Relaxed surfaces of LaBa2AlO5 (I4/mcm)

Miller indices refer to the conventional cell with roughly a = 6.9 Å, c = 11.7 Å. A slab's termination, or an adsorbate's site, needn't be the most stable one. Unless it was free, the lattice is the bulk crystal's, which may come from another functional.

A (101) slab (8 Al, 16 Ba, 8 La and 40 O atoms), relaxed in r2SCAN with the first 30 atoms held:
72
Lattice="7.6484 0 0 -1.4131 12.324 0 0 0 27.7134" pbc="T T F"
Ba 5.027 3.877 11.894
Ba 0.496 10.039 11.894
O 2.407 3.789 12.009
O 5.525 9.951 12.009
La 6.796 0.431 12.368
Al 0.707 3.512 12.368
La 2.265 6.593 12.368
Al 3.824 9.674 12.368
O -0.078 5.046 12.727
O 3.039 11.208 12.727
Ba 2.972 1.047 12.841
Ba 6.09 7.209 12.841
O 0.576 2.442 13.759
O 3.693 8.604 13.759
O 4.531 5.447 13.857
O 0 11.609 13.857
O 5.368 2.291 13.955
O 0.837 8.453 13.955
Ba 2.972 3.686 14.872
Ba 6.09 9.848 14.872
O 1.492 5.848 14.987
O 4.609 12.01 14.987
Al 5.237 1.22 15.346
La 6.796 4.301 15.346
Al 0.707 7.382 15.346
La 2.265 10.463 15.346
O 3.536 0.944 15.705
O 6.654 7.106 15.705
Ba 0.917 0.855 15.82
Ba 4.035 7.017 15.82
O 3.605 9.966 8.155
O 1.205 1.286 8.591
O 5.088 7.118 8.712
Ba 1.849 8.309 8.712
Ba 6.228 2.186 8.772
O 2.282 5.615 9.051
O 4.758 4.255 9.157
O -0.167 10.582 9.19
Al 4.037 5.856 9.374
La 5.258 9.352 9.407
La 2.405 3.003 9.64
Ba -0.371 5.649 9.63
Ba 2.493 11.663 9.57
Al -0.741 12.225 9.564
O 5.141 12.213 9.878
O 4.113 1.73 10.373
O -0.066 3.012 10.83
O 0.481 7.46 10.938
O 3.07 9.108 10.87
O 4.18 6.232 11.114
O 1.233 0.269 11.197
O 4.711 4.463 16.517
O 0.351 10.824 16.599
O 1.461 7.948 16.844
O 4.049 9.596 16.775
O 6.01 1.72 16.884
O 1.831 3.002 17.34
O 7.038 4.843 17.835
La 3.539 1.729 18.073
Al 5.272 4.832 18.149
Ba 2.038 5.393 18.144
Ba 4.902 11.407 18.084
La -0.727 7.704 18.306
Al 0.494 11.2 18.34
O 4.698 6.474 18.523
O 1.185 0.477 18.556
O 2.248 11.441 18.662
Ba -0.284 2.546 18.942
Ba 2.682 8.747 19.001
O -0.557 9.938 19.001
O 4.739 3.446 19.122
O 0.926 7.09 19.558

A (101) slab (4 Al, 8 Ba, 4 La and 20 O atoms), relaxed in r2SCAN with the first 15 atoms held:
36
Lattice="6.9058 0 0 -3.4529 6.8246 0 0 0 27.6153" pbc="T T F"
Ba 1.177 2.735 11.894
O 2.438 0.438 12.009
Al 0 5.869 12.368
La 3.453 5.869 12.368
O -1.014 4.476 12.727
Ba 4.63 2.179 12.841
O 1.014 6.236 13.759
O 0 1.584 13.857
O 2.438 3.756 13.955
Ba 2.276 0.988 14.872
O -2.438 5.516 14.987
La 0 4.122 15.346
Al 3.453 4.122 15.346
O 4.467 2.729 15.705
Ba 5.728 0.432 15.82
O -0.16 5.506 8.165
Ba 2.034 4.627 8.725
O 5.12 1.284 8.767
La 3.001 0.441 9.349
O 1.022 2.156 9.285
O -2.86 6.191 9.428
Al -0.242 0.909 9.536
Ba -1.477 3.853 9.484
O 0.888 5.458 10.931
O 3.485 3.879 11.201
O 6.22 1.015 11.264
O 0.71 2.232 16.695
O 2.686 4.582 16.948
O 3.391 0.227 17.457
La 3.715 2.429 18.049
Ba -2.245 6.172 18.004
O -0.87 3.974 18.325
Al 0.151 2.481 18.359
O 5.999 1.09 18.704
Ba 1.289 5.424 18.994
O 1.694 2.752 19.221

A (111) slab (10 Al, 20 Ba, 10 La and 50 O atoms), relaxed in r2SCAN with the first 32 atoms held:
90
Lattice="9.7663 0 0 -4.8831 12.7459 0 0 0 27.0764" pbc="T T F"
O -2.442 8.713 11.476
O 2.442 2.176 11.871
O -1.007 6.279 12.02
O 5.89 6.279 12.02
Ba 2.442 10.578 12
La 0 0.848 12.411
La 4.883 0.848 12.411
Al -2.442 7.221 12.411
Al 2.442 7.221 12.411
Ba 7.325 3.864 12.821
O 1.007 8.163 12.801
O 3.876 8.163 12.801
O -2.442 12.266 12.95
O 2.442 5.729 13.345
O 0 3.567 13.538
O 4.883 3.567 13.538
Ba -0.777 9.94 13.538
Ba 5.66 9.94 13.538
O 7.325 1.404 13.731
O -2.442 7.613 14.126
Ba 2.442 3.269 14.255
O 1.007 11.716 14.275
O 3.876 11.716 14.275
La 0 6.285 14.666
La 4.883 6.285 14.666
Al -2.442 12.658 14.666
Al 2.442 12.658 14.666
O 1.007 0.855 15.057
O 3.876 0.855 15.057
Ba 2.442 9.302 15.076
O 7.325 4.958 15.205
O -2.442 11.167 15.6
O -3.713 10.371 8.191
Ba 2.563 5.592 8.291
Al -2.663 9.054 8.297
O 6.893 1.172 8.521
La 4.829 2.384 8.472
O 5.019 4.552 8.614
O -1.022 9.409 8.633
O 6.349 7.577 8.699
Ba 0.601 11.497 8.883
Ba 4.225 11.91 8.895
O 0.204 6.166 8.992
Ba 7.456 5.331 9.196
O 2.473 3.241 9.251
O 3.607 0.729 9.533
O 1.992 9.587 9.664
O 0.864 0.689 10.214
Al 2.276 1.727 10.16
Al 7.355 1.709 10.16
La 0.24 8.04 10.197
O 8.425 3.056 10.455
La 4.856 8.237 10.509
Ba -2.424 11.259 10.523
O 5.757 2.325 10.74
O 2.645 6.775 10.685
O 7.872 0.263 11.038
O 4.86 10.437 11.079
Ba 0.655 4.433 11.19
Ba 4.158 4.464 11.338
O 0.093 11.521 11.392
Ba 5.609 2.67 15.738
O 4.79 8.358 15.684
Ba -0.655 2.7 15.886
O 1.894 6.87 16.039
O 0.023 9.442 15.998
O 4.009 4.808 16.337
O 7.121 0.358 16.391
O 1.341 4.077 16.622
Ba -2.459 8.621 16.554
La 0.027 11.642 16.567
Al 2.411 5.424 16.917
Al 7.49 5.406 16.916
O -0.864 6.444 16.863
La 4.643 11.839 16.88
O 2.891 10.292 17.412
O 6.16 6.405 17.544
O 7.294 3.892 17.826
Ba 2.31 1.802 17.881
O -0.204 0.968 18.084
Ba 0.658 7.969 18.181
Ba 4.283 8.382 18.193
O -3.861 10.471 18.444
O -1.466 12.302 18.377
O 4.747 2.581 18.463
La 4.937 4.749 18.605
O 2.873 5.962 18.555
Ba 7.204 1.542 18.786
Al -2.22 10.825 18.78
O -1.17 9.508 18.886

A (102) slab (10 Al, 20 Ba, 10 La and 50 O atoms), relaxed in r2SCAN with the first 30 atoms held:
90
Lattice="6.9058 0 0 0 18.1486 0 0 0 27.6284" pbc="T T F"
O 5.891 4.534 11.692
O 1.014 13.608 11.692
Ba 4.63 6.742 12.338
Ba 2.276 15.816 12.338
O 2.438 0.583 12.38
O 4.467 9.657 12.38
O 1.014 2.99 13.009
O 5.891 12.064 13.009
Ba 1.177 5.906 13.05
Ba 5.728 14.98 13.05
O 2.438 8.113 13.696
O 4.467 17.188 13.696
La 0 0.473 13.814
Al 3.453 0.473 13.814
O 3.453 5.01 13.814
La 0 9.547 13.814
Al 3.453 9.547 13.814
O 3.453 14.084 13.814
O 4.467 1.906 13.932
O 2.438 10.981 13.932
Ba 5.728 4.114 14.578
O 5.891 7.03 14.62
Ba 1.177 13.188 14.578
O 1.014 16.104 14.62
O 2.438 0.362 15.248
O 4.467 9.437 15.248
Ba 2.276 3.278 15.29
Ba 4.63 12.352 15.29
O 1.014 5.486 15.936
O 5.891 14.56 15.936
Ba 5.154 2.68 8.253
Ba 1.752 11.754 8.253
O 4.581 4.899 8.522
O 2.325 13.974 8.522
O 1.793 6.521 8.682
O 5.113 15.595 8.682
Al 3.353 5.927 9.298
Al 3.553 15.002 9.298
La 6.769 5.73 9.605
La 0.137 14.804 9.605
O 4.41 7.304 9.731
O 2.496 16.378 9.731
O 0.336 3.16 9.812
O 6.57 12.234 9.812
O 3.608 1.872 9.88
O 3.298 10.947 9.88
Ba 1.341 0.514 10.031
Ba 5.565 9.588 10.031
Ba 2.228 8.625 10.654
Ba 4.678 17.7 10.654
O 2.779 5.235 10.884
O 4.127 14.309 10.884
O 0.076 7.424 11.221
O 6.83 16.499 11.221
Al 6.829 3.019 11.538
Al 0.077 12.094 11.538
O 6.197 1.38 11.685
O 0.709 10.455 11.685
La 3.401 3.158 11.779
La 3.504 12.233 11.779
La 3.504 6.862 15.85
La 3.401 15.936 15.85
O 0.709 8.639 15.944
O 6.197 17.714 15.944
Al 0.077 7 16.09
Al 6.829 16.075 16.09
O 6.83 2.595 16.407
O 0.076 11.67 16.407
O 4.127 4.785 16.745
O 2.779 13.859 16.745
Ba 4.678 1.394 16.975
Ba 2.228 10.469 16.975
Ba 1.341 0.431 17.597
Ba 5.565 9.506 17.597
O 3.298 8.147 17.748
O 3.608 17.222 17.748
O 6.57 6.86 17.816
O 0.336 15.934 17.816
O 2.496 2.716 17.897
O 4.41 11.79 17.897
La 0.137 4.29 18.023
La 6.769 13.364 18.023
Al 3.553 4.092 18.331
Al 3.353 13.167 18.331
O 5.113 3.499 18.946
O 1.793 12.573 18.946
O 2.325 5.12 19.106
O 4.581 14.195 19.106
Ba 1.752 7.34 19.375
Ba 5.154 16.414 19.375

A (211) slab (8 Al, 16 Ba, 8 La and 40 O atoms), relaxed in r2SCAN with the first 29 atoms held:
72
Lattice="7.6484 0 0 -1.7046 12.2871 0 0 0 28.3709" pbc="T T F"
La 6.796 5.173 11.945
Al 2.12 11.317 11.945
O 0.419 11.732 12.125
Ba 5.448 11.865 12.182
Ba 2.972 4.865 12.658
O 1.413 6.898 12.692
Ba -0.146 8.931 12.726
Ba 5.027 1.93 13.201
O 2.407 2.063 13.259
Al 0.707 2.478 13.439
La 3.678 8.622 13.439
O 2.905 11.344 13.52
O 6.022 7.095 13.875
O 0.576 4.089 14.136
O 5.368 4.317 14.235
O 5.944 10.346 14.185
O -0.078 1.311 14.496
Al 5.237 5.927 14.932
O 1.335 9.349 14.851
La 0.561 12.071 14.932
O 3.536 6.343 15.112
Ba 0.917 6.476 15.17
Ba 4.385 11.762 15.645
O 4.531 1.508 15.679
Ba 2.972 3.541 15.713
Ba -1.209 8.828 16.188
O 3.821 8.96 16.246
La 6.796 3.233 16.426
Al 2.12 9.376 16.426
O 1.904 5.298 8.287
Ba 4.38 5.121 8.75
O 1.197 2.471 9.008
O 4.214 8.105 8.975
Al 0.868 4.22 9.158
O 6.757 4.422 9.274
Ba 0.001 10.461 9.377
O 5.566 11.55 9.425
La 3.756 10.286 9.485
Ba 6.322 1.923 9.569
Ba 1.741 7.14 10.041
O -0.632 8.163 9.999
Al 5.322 7.876 10.342
O 4.523 0.059 10.678
O 4.184 3.195 10.731
La 2.391 1.854 10.809
O 1.234 4.657 10.87
O 4.888 6.349 11.083
O 2.097 9.739 11.103
O 4.868 9.267 11.387
O -0.134 2.294 11.864
O 6.149 6.193 16.419
O -0.771 11.529 16.728
O 1.914 11.08 16.809
O 1.61 2.014 17.18
O 4.771 3.874 17.352
O 1.78 5.273 17.513
O 1.364 8.29 17.547
La 3.527 6.669 17.637
O 6.682 1.17 17.66
Al 0.683 0.647 17.777
Ba 4.254 1.132 18.361
Ba -0.381 6.614 18.899
La 0.771 10.488 18.914
O 6.874 4.059 19.001
Al 5.108 4.209 19.091
O -1.14 9.171 19.13
O 4.756 5.943 19.325
O 1.209 0.188 19.385
Ba 1.571 3.254 19.536
O 2.729 11.007 19.842
O 4.05 3.125 19.929
Ba 5.047 10.853 20.233
